Relaxed structures: amorphous Ge40Si13Te36Se11

A learned potential made each cell by melting and quenching, and DFT then relaxed it at 0 K.

A cell of the glass, with its volume free (40 Ge, 11 Se, 13 Si and 36 Te atoms), relaxed in r2SCAN+rVV10:
100
Lattice="14.2692 0 0 0 14.2692 0 0 0 14.2692" pbc="T T T"
Si 4.006 3.887 0.137
Ge 7.858 4.927 0.194
Se 0.5 1.677 0.577
Ge 5.283 9.624 0.571
Se 1.921 12.411 0.807
Ge 9.886 3.36 0.9
Te 12.03 4.854 1.132
Te 0.928 8.904 1.249
Si 2.09 0.333 1.543
Ge 10.354 0.878 1.485
Si 4.369 0.77 1.632
Ge 3.975 11.488 1.748
Si 8.013 7.808 2.008
Ge 13.246 11.94 2.028
Te 7.548 10.317 2.12
Te 4.803 3.127 2.426
Te 5.898 6.473 2.377
Ge 11.473 8.311 2.364
Te 8.177 14.256 2.603
Ge 13.85 1.771 2.838
Ge 1.317 5.003 2.846
Ge 12.24 14.229 2.8
Si 0.854 7.36 3.229
Te 10.935 10.891 3.2
Ge 13.301 4.129 3.265
Te 4.879 13.364 3.442
Se 9.584 7.172 3.517
Te 1.72 0.8 3.995
Te 4.15 9.991 4.018
Te 0.565 11.508 4.267
Se 9.263 3.042 4.433
Te 12.983 7.764 4.612
Ge 2.437 8.276 4.782
Si 8.181 1.069 4.915
Ge 6.247 5.974 4.997
Ge 11.915 14.004 5.231
Ge 12.305 5.25 5.359
Ge 12.531 11.562 5.416
Te 1.904 4.517 5.495
Te 5.832 1.42 5.605
Ge 3.803 6.378 5.689
Te 6.837 8.429 5.762
Ge 8.15 4.549 5.938
Te 13.737 1.157 6.398
Te 7.051 11.929 6.414
Ge 9.828 14.248 6.465
Ge 10.111 5.924 6.664
Te 10.66 9.743 6.922
Se 3.324 12.35 6.925
Ge 14.121 5.158 7.137
Si 1.872 8.556 7.159
Si 8.794 7.913 7.291
Si 9.33 12.063 7.523
Te 6.995 3.463 7.975
Se 3.495 7.091 7.985
Te 2.858 2.315 8.085
Ge 14.199 7.455 8.143
Ge 2.059 10.727 8.23
Si 5.221 11.916 8.161
Te 14.011 12.045 8.252
Te 10.427 1.661 8.433
Ge 0.357 3.27 8.769
Ge 13.093 1.096 9.008
Ge 12.087 8.539 9.005
Te 10.75 5.058 9.124
Se 5.17 9.869 9.073
Ge 2.592 14.185 9.384
Ge 4.051 4.518 9.541
Te 7.899 7.688 9.618
Se 9.04 12.076 9.787
Te 5.275 13.772 9.944
Ge 8.147 4.968 9.976
Si 12.874 10.578 9.985
Ge 3.234 10.579 10.407
Ge 0.759 7.029 10.463
Ge 10.636 7.331 10.734
Te 1.559 4.519 10.843
Si 11.013 11.664 10.966
Ge 10.454 1.66 11.333
Te 5.718 2.976 11.279
Ge 2.126 8.702 11.64
Te 5.073 6.827 11.836
Te 1.936 0.74 11.909
Te 0.099 10.51 12.106
Ge 4.058 12.433 12.114
Te 12.144 13.655 12.074
Se 8.494 0.532 12.21
Te 13.091 6.633 12.204
Te 6.214 10.652 12.491
Te 9.758 4.209 12.56
Te 10.145 10.034 12.706
Ge 3.96 1.911 12.959
Si 5.745 4.812 13.124
Ge 9.95 13.678 13.749
Ge 3.256 7.868 13.816
Ge 12.858 8.841 13.911
Se 5.518 0.346 13.989
Ge 8.285 11.604 14.006
Se 8.562 7.272 14.141
Te 1.997 5.416 14.252

A cell of the glass, with its volume free (40 Ge, 11 Se, 13 Si and 36 Te atoms), relaxed in r2SCAN+rVV10:
100
Lattice="14.3569 0 0 0 14.3569 0 0 0 14.3569" pbc="T T T"
Te 12.479 4.653 0.049
Te 1.977 7.109 0.055
Te 5.515 9.813 0.128
Si 13.525 10.754 0.117
Te 9.911 1.722 0.165
Si 6.279 12.205 0.232
Te 4.378 13.864 0.192
Ge 12.509 8.63 0.352
Ge 13.876 6.686 0.941
Ge 2.502 4.811 1.105
Ge 7.618 1.1 1.316
Te 13.638 14.252 1.32
Te 4.967 3.929 1.407
Ge 8.849 7.953 1.464
Te 8.44 5.385 1.857
Si 13.24 11.87 2.138
Si 6.78 9.026 2.154
Ge 11.024 8.802 2.33
Ge 7.372 12.851 2.309
Ge 9.844 13.224 2.288
Ge 11.074 1.079 2.527
Te 5.012 7.549 3.145
Ge 11.038 11.211 3.05
Te 3.736 12.138 3.346
Te 0.757 2.355 3.378
Ge 1.622 4.781 3.448
Ge 6.274 5.302 3.446
Ge 13.903 6.204 3.39
Te 8.544 2.326 3.693
Se 5.064 1.506 3.792
Te 1.685 9.024 3.756
Si 5.666 13.685 3.798
Te 7.547 10.599 3.894
Te 12.006 4.311 4.053
Ge 0.075 11.084 4.097
Ge 12.263 7.839 4.293
Ge 2.829 0.965 4.885
Ge 13.053 1.923 5.185
Ge 3.262 4.763 5.337
Si 12.852 9.869 5.385
Se 11.019 11.188 5.476
Si 11.302 6.167 5.718
Ge 5.678 5.136 5.904
Te 8.832 6.548 5.88
Ge 3.084 12.08 5.87
Te 0.61 12.918 5.928
Ge 7.74 1.34 5.996
Ge 6.431 13.568 6.103
Ge 1.654 8.593 6.369
Te 10.188 0.472 6.599
Se 2.981 2.784 6.566
Te 1.723 6.107 7.018
Te 5.655 9.049 7.008
Ge 6.908 3.367 7.141
Se 4.193 13.863 7.057
Ge 3.345 10.111 7.291
Te 14.144 2.332 7.584
Te 13.822 9.35 7.609
Se 12.251 6.098 7.774
Ge 8.702 4.864 7.909
Ge 4.938 6.644 7.92
Te 7.564 12.108 8.086
Ge 11.021 4.217 8.722
Si 9.507 13.619 8.74
Ge 11.89 1.742 8.866
Se 5.592 2.879 9.103
Se 11.466 12.38 9.071
Te 7.259 6.446 9.575
Si 2.901 10.521 9.614
Ge 5.373 13.901 9.807
Te 0.78 11.829 10.205
Te 9.163 1.124 10.436
Te 2.686 8.212 10.504
Te 2.997 0.943 10.593
Se 11.68 8.959 10.637
Si 6.134 4.437 10.691
Se 10.425 4.909 10.974
Se 14.153 5.705 10.962
Si 11.041 11.155 11.001
Ge 0.703 3.364 11.141
Te 8.496 10.868 11.057
Te 4.675 11.584 11.072
Ge 6.978 0.282 11.65
Te 12.846 1.873 11.715
Se 4.121 4.857 11.699
Ge 0.59 9.425 11.749
Si 12.222 5.735 12.116
Ge 2.365 13.079 12.296
Ge 3.965 2.511 12.504
Te 7.645 3.882 12.663
Si 11.411 7.884 12.699
Ge 7.854 12.703 12.83
Ge 14.023 14.062 12.835
Ge 12.285 12.196 12.87
Te 8.929 7.86 13.21
Ge 6.135 1.669 13.561
Te 1.708 2.758 13.898
Te 1.64 10.592 14.076
Ge 6.408 5.757 14.24
Te 9.995 12.004 14.286

A cell of the glass, with its volume free (40 Ge, 11 Se, 13 Si and 36 Te atoms), relaxed in r2SCAN+rVV10:
100
Lattice="14.2879 0 0 0 14.2879 0 0 0 14.2879" pbc="T T T"
Ge 1.236 4.46 0.157
Se 0.544 13.607 0.336
Te 7.915 12.129 0.509
Si 13.529 8.762 0.617
Se 1.534 8.779 0.682
Te 3.851 4.538 0.753
Ge 0.683 1.83 1.058
Te 5.547 8.71 1.137
Se 5.933 1.141 1.15
Te 3.588 11.942 1.227
Si 11.447 3.273 1.31
Si 7.501 7.071 1.308
Te 9.659 8.426 1.393
Ge 12.452 5.399 1.654
Te 9.034 3.365 1.897
Ge 13.923 12.072 2.053
Ge 11.866 13.634 2.146
Ge 6.138 11.091 2.454
Ge 4.35 14.171 2.484
Te 0.506 4.974 2.66
Si 11.286 7.124 2.828
Ge 2.221 1.068 2.923
Te 12.823 1.759 2.874
Se 12.978 8.72 2.891
Te 9.688 13.1 3.508
Ge 7.081 6.973 3.724
Te 1.068 13.298 4.064
Te 4.611 6.054 4.153
Ge 5.442 3.346 4.427
Te 7.751 9.439 4.489
Te 3.33 9.457 4.462
Te 5.581 13.415 4.743
Te 2.749 2.825 4.831
Si 10.726 6.434 4.996
Te 8.438 5.391 5.247
Se 11.791 4.397 5.3
Ge 1.065 10.62 5.575
Te 0.909 6.44 5.897
Ge 4.576 11.155 5.948
Ge 10.211 12.879 6.079
Te 11.056 8.662 6.197
Ge 2.804 0.349 6.479
Ge 8.876 2.007 6.532
Ge 4.798 6.074 6.839
Ge 6.722 10.133 6.842
Se 10.911 0.691 6.942
Te 12.403 11.644 6.936
Ge 13.399 4.813 7.008
Te 0.116 0.728 7.068
Te 5.882 3.755 7.147
Ge 7.866 12.511 7.151
Ge 0.563 8.715 7.273
Te 2.577 11.819 7.532
Ge 2.605 5.764 7.899
Ge 5.873 8.027 7.984
Si 12.655 8.231 8.113
Se 7.335 0.807 8.155
Si 14.148 2.898 8.313
Se 9.922 3.518 8.323
Se 12.527 6.054 8.814
Te 3.609 1.688 8.858
Te 8.112 7.124 9.049
Ge 2.123 7.913 9.045
Si 1.932 3.691 9.057
Te 8.978 11.84 9.516
Ge 11.851 11.986 9.538
Ge 14.092 13.825 9.588
Ge 8.028 4.43 9.696
Ge 4.355 8.671 9.852
Ge 8.681 0.138 9.998
Ge 12.901 1.744 10.108
Se 5.057 11.052 10.061
Ge 10.386 1.976 10.166
Te 12.098 9.352 10.274
Ge 2.21 0.084 10.553
Te 4.674 4.669 10.76
Te 0.895 6.931 11.168
Si 3.42 12.249 11.198
Te 10.254 5.589 11.297
Ge 2.102 4.365 11.432
Te 1.285 10.889 11.405
Te 6.651 0.693 11.571
Si 8.148 6.99 11.766
Se 13.574 2.595 12.31
Ge 9.708 3.191 12.268
Ge 4.59 8.242 12.296
Te 8.484 9.36 12.435
Ge 2.203 8.745 12.668
Ge 13.307 12.968 12.749
Te 3.056 1.097 12.909
Ge 4.866 5.893 13.047
Ge 6.013 10.183 13.081
Si 4.181 13.097 13.293
Si 11.617 2.366 13.46
Ge 7.22 5.634 13.602
Te 12.791 6.661 13.669
Ge 7.699 3.154 13.787
Si 6.342 13.808 13.837
Te 12.197 10.714 13.906
Te 10.924 14.22 13.89

A cell of the glass, with its volume free (40 Ge, 11 Se, 13 Si and 36 Te atoms), relaxed in r2SCAN+rVV10:
100
Lattice="14.3916 0 0 0 14.3916 0 0 0 14.3916" pbc="T T T"
Ge 3.21 11.221 0.048
Ge 4.608 13.217 0.361
Te 0.114 9.11 0.61
Te 1.228 5.435 0.739
Se 4.298 2.972 1.292
Te 8.401 7.305 1.427
Ge 10.988 8.095 1.571
Ge 2.267 1.634 1.799
Te 11.483 4.321 1.784
Ge 1.538 10.933 1.765
Te 0.192 13.095 2.154
Ge 3.36 4.923 2.31
Ge 0.296 3.212 2.401
Ge 4.805 7.038 2.372
Ge 0.239 7.232 2.435
Te 11.247 0.41 2.822
Ge 4.902 13.48 2.828
Te 11.428 10.323 2.924
Te 7.294 0.35 2.982
Se 8.041 3.881 3.131
Ge 12.082 6.468 3.05
Si 8.245 6.081 3.689
Ge 3.28 0.676 3.825
Si 2.712 10.45 3.775
Se 4.893 11.25 3.823
Te 2.602 7.905 3.884
Ge 13.053 1.83 4.169
Te 1.881 4.144 4.456
Te 8.025 10.172 4.454
Ge 13.347 12.186 4.477
Ge 9.449 14.269 4.596
Te 6.122 6.926 4.764
Ge 6.951 2.509 4.901
Ge 4.27 2.722 4.91
Ge 10.328 6.759 4.853
Si 10.38 9.228 4.986
Ge 1.26 11.435 5.369
Si 2.067 13.719 5.407
Ge 11.464 2.946 5.901
Ge 9.072 12.157 5.91
Te 14.043 0.022 6.047
Te 13.801 7.865 6.107
Se 9.308 1.732 6.155
Ge 6.153 10.109 6.533
Ge 10.852 5.259 6.744
Te 11.212 10.765 6.859
Te 3.268 7.21 7.189
Ge 3.88 2.007 7.323
Te 7.099 12.583 7.404
Te 3.583 13.812 7.413
Te 6.764 4.448 7.772
Si 1.177 8.473 7.79
Te 7.707 8.366 7.915
Te 1.627 10.945 7.913
Ge 12.285 6.809 8.015
Te 1.756 3.45 8.149
Te 12.509 2.169 8.205
Ge 9.223 4.785 8.584
Ge 5.337 2.758 9.23
Ge 11.011 8.744 9.276
Ge 10.406 2.839 9.575
Ge 3.911 6.883 9.68
Te 9.012 0.653 9.75
Te 13.807 5.593 9.797
Ge 3.608 4.442 9.866
Si 0.499 7.867 9.946
Ge 6.088 8.081 9.92
Ge 0.373 2.626 10.472
Se 5.199 10.233 10.478
Te 1.936 0.262 10.6
Te 9.72 6.428 10.614
Te 13.206 9.535 10.737
Te 9.123 10.724 10.842
Se 12.636 13.877 10.752
Te 5.877 13.624 10.964
Se 2.354 7.839 11.272
Ge 5.916 1.808 11.48
Se 11.496 3.453 11.63
Si 10.528 14.31 11.572
Ge 7.513 7.309 11.757
Ge 7.921 3.404 11.982
Te 2.295 4.041 12.107
Ge 3.537 1.709 12.273
Se 1.955 11.339 12.374
Si 6.15 10.274 12.595
Si 9.876 12.34 12.609
Si 1.249 13.457 12.766
Te 6.222 5.347 12.917
Si 13.309 13.66 12.945
Si 10.754 1.766 12.974
Ge 8.351 9.29 13.061
Si 6.321 12.562 13.193
Te 11.6 7.624 13.533
Te 11.959 11.766 13.949
Se 8.833 2.275 14.066
Ge 2.758 0.334 14.17
Te 12.979 1.464 14.212
Ge 9.939 5.483 14.18
Te 4.621 9.09 14.256
Se 8.342 12.806 14.273

A cell of the glass, with its volume free (40 Ge, 11 Se, 13 Si and 36 Te atoms), relaxed in r2SCAN+rVV10:
100
Lattice="14.3215 0 0 0 14.3215 0 0 0 14.3215" pbc="T T T"
Te 4.283 12.015 0.529
Ge 13.933 8.478 0.601
Te 8.313 11.866 0.684
Ge 0.665 0.002 0.829
Te 11.277 9.149 0.925
Ge 4.825 9.325 1.138
Ge 5.575 4.195 1.445
Te 13.774 5.083 1.571
Te 3.525 5.913 1.581
Ge 9.856 6.902 1.621
Te 8.017 1.357 2.077
Ge 5.03 1.786 2.155
Te 2.214 2.023 2.2
Te 11.667 13.06 2.237
Si 1.703 4.423 2.542
Se 2.626 9.312 2.534
Si 7.627 13.249 2.705
Se 10.935 3.045 2.795
Te 7.432 5.348 2.897
Te 6.695 9.139 3.188
Ge 13.813 8.099 3.524
Si 12.39 4.603 3.661
Te 2.86 13.312 3.745
Si 9.724 12.81 3.805
Ge 5.475 12.944 3.969
Te 11.32 6.843 4.121
Ge 9.116 2.392 4.258
Ge 3.686 7.715 4.282
Ge 2.132 10.881 4.306
Ge 5.31 2.493 4.592
Te 13.951 10.616 4.801
Si 5.86 10.762 4.818
Ge 1.501 4.703 4.913
Te 9.924 10.622 5.042
Ge 7.288 3.961 5.094
Ge 1.302 7.133 5.101
Te 13.648 3.33 5.375
Te 10.091 0.242 5.71
Ge 5.831 0.31 5.698
Ge 3.295 3.288 5.878
Te 3.839 10.023 6.189
Ge 7.693 11.172 6.306
Se 0.589 0.233 6.385
Se 8.717 7.317 6.679
Ge 7.804 13.65 6.789
Te 5.345 6.357 6.906
Si 2.404 1.442 7.183
Se 12.129 8.382 7.279
Ge 7.736 5.106 7.376
Se 1.399 7.715 7.451
Ge 4.391 0.205 7.683
Si 4.061 4.339 7.905
Se 12.58 11.99 7.942
Si 10.222 7.68 8.337
Si 14.263 13.44 8.292
Si 7.302 10.102 8.427
Si 13.719 7.317 8.515
Te 5.753 2.472 8.67
Ge 1.971 4.959 8.92
Ge 5.977 8.076 8.921
Te 12.952 4.97 8.987
Te 1.742 11.904 9.145
Te 7.856 13.928 9.394
Ge 11.059 13.293 9.508
Te 1.891 2.302 9.561
Te 9.531 9.833 9.553
Ge 6.11 11.889 9.651
Te 13.076 0.893 9.754
Ge 3.978 13.246 9.843
Se 3.957 8.832 9.905
Ge 10.729 5.911 9.986
Te 9.439 3.599 10.253
Se 7.177 6.578 10.38
Te 0.093 8.541 10.615
Ge 4.276 1.468 10.862
Ge 2.611 5.465 11.274
Ge 13.436 11.552 11.648
Se 6.711 10.909 11.795
Ge 3.906 7.489 11.889
Ge 13.948 14.015 11.995
Ge 11.025 6.929 12.22
Te 10.906 12.258 12.251
Si 6.197 6.849 12.437
Ge 9.035 1.03 12.517
Ge 8.561 3.549 12.747
Te 3.965 3.567 12.656
Te 0.471 4.888 12.65
Ge 13.468 7.205 12.666
Ge 2.623 11.086 12.729
Te 2.088 0.211 12.829
Ge 9.826 9.128 12.831
Te 6.425 0.566 13.081
Ge 6.295 4.622 13.358
Se 2.594 8.658 13.463
Si 6.372 12.399 13.472
Te 12.859 1.291 13.801
Te 10.584 4.916 13.909
Te 7.572 8.095 14.13
Te 0.21 11.238 14.146
Ge 10.578 14.1 14.277

A cell of the glass, with its volume free (40 Ge, 11 Se, 13 Si and 36 Te atoms), relaxed in r2SCAN+rVV10:
100
Lattice="14.3057 0 0 0 14.3057 0 0 0 14.3057" pbc="T T T"
Te 6.456 9.018 0.11
Si 9.109 3.773 0.24
Ge 6.218 6.37 0.198
Si 11.59 13.614 0.543
Te 9.229 0.232 0.716
Ge 5.671 2.111 0.95
Te 12.368 7.553 0.858
Ge 3.225 2.955 1.014
Si 1.882 0.83 1.055
Se 11.204 3.89 1.136
Te 2.952 6.786 1.321
Ge 9.866 8.125 1.43
Ge 1.095 4.725 1.482
Ge 4.598 12.237 1.53
Ge 14.117 9.497 1.735
Ge 10.345 10.497 1.939
Ge 7.5 3.434 2.04
Se 6.097 14.248 2.039
Te 14.264 2.021 2.27
Se 2.518 13.385 2.44
Ge 6.67 5.715 2.52
Te 12.638 13.273 2.858
Ge 13.491 5.856 2.955
Si 12.431 10.711 3.045
Te 8.731 12.198 3.036
Ge 8.678 6.88 3.318
Ge 6.596 10.577 3.267
Se 3.697 3.005 3.454
Ge 4.388 6.34 3.551
Se 0.509 7.898 3.594
Se 4.288 8.769 3.83
Si 8.554 2.861 4.146
Ge 4.665 0.153 4.178
Ge 1.511 2.426 4.345
Se 10.159 1.293 4.609
Te 9.829 5 4.757
Te 8.175 8.871 4.894
Se 12.028 10.134 5.197
Te 5.628 12.106 5.28
Te 0.378 4.535 5.395
Ge 2.891 5.487 5.451
Te 1.566 10.867 5.51
Te 1.724 0.245 5.699
Te 6.712 1.967 5.706
Ge 13.982 8.799 5.864
Si 3.471 9.248 5.901
Ge 8.894 0.721 6.659
Te 6.216 6.673 6.699
Se 2.4 7.409 6.783
Te 9.371 12.381 6.774
Te 3.738 3.742 7.206
Te 13.191 13.207 7.438
Ge 9.474 8.914 7.639
Te 11.895 2.695 7.712
Ge 4.862 10.08 7.738
Ge 8.222 4.577 7.879
Ge 0.796 0.716 8.175
Ge 6.96 8.766 8.17
Ge 0.755 11.197 8.4
Ge 9.434 2.347 8.577
Si 4.911 5.498 8.595
Te 9.968 6.436 8.78
Te 6.342 0.002 9.107
Ge 4.842 12.169 9.2
Si 9.909 12.279 9.251
Ge 0.85 3.359 9.463
Te 0.485 6.151 9.459
Te 3.008 9.343 9.572
Ge 12.222 9.322 9.568
Te 2.379 13.146 9.559
Si 12.13 12.964 9.741
Te 6.453 3.943 9.837
Ge 3.156 6.713 9.869
Si 12.846 2.698 10.036
Se 9.824 10.119 10.05
Te 6.679 7.603 10.512
Si 8.329 13.527 10.481
Ge 9.578 1.248 10.95
Te 13.523 11.271 10.998
Ge 11.997 0.656 11.051
Te 11.305 4.183 11.424
Ge 5.316 11.478 11.597
Te 11.704 7.681 11.669
Te 2.031 3.405 11.882
Ge 14.07 6.574 11.995
Ge 5.12 9.057 11.992
Ge 3.452 7.226 12.282
Te 7.62 12.228 12.521
Te 1.247 8.531 12.83
Se 6.418 1.821 12.976
Te 8.329 5.67 12.992
Si 8.723 1.908 13.148
Te 0.821 14.173 13.245
Si 12.744 0.717 13.345
Te 3.554 12.22 13.34
Ge 0.26 4.547 13.424
Ge 8.974 8.366 13.402
Ge 12.506 3.158 13.53
Ge 4.112 5.289 13.748
Te 11.311 11.299 13.882
